Relaxed crystal structures

Hf4SnC3 (P63/mmc), relaxed in PBEsol:
{"group": "P6_3/mmc", "cell": {"a": 3.294, "c": 24.868}, "sites": [["Hf", "4e", 0, 0, 0.154], ["Hf", "4f", "1/3", "2/3", 0.0513], ["Sn", "2c", "1/3", "2/3", 0.25], ["C", "2a", 0, 0, 0], ["C", "4f", "1/3", "2/3", 0.6083]]}

Hf4PbC3 (P63/mmc), relaxed in r2SCAN:
{"group": "P6_3/mmc", "cell": {"a": 3.334, "c": 25.204}, "sites": [["Hf", "4e", 0, 0, 0.1521], ["Hf", "4f", "1/3", "2/3", 0.0505], ["Pb", "2c", "1/3", "2/3", 0.25], ["C", "2a", 0, 0, 0], ["C", "4f", "1/3", "2/3", 0.6079]]}
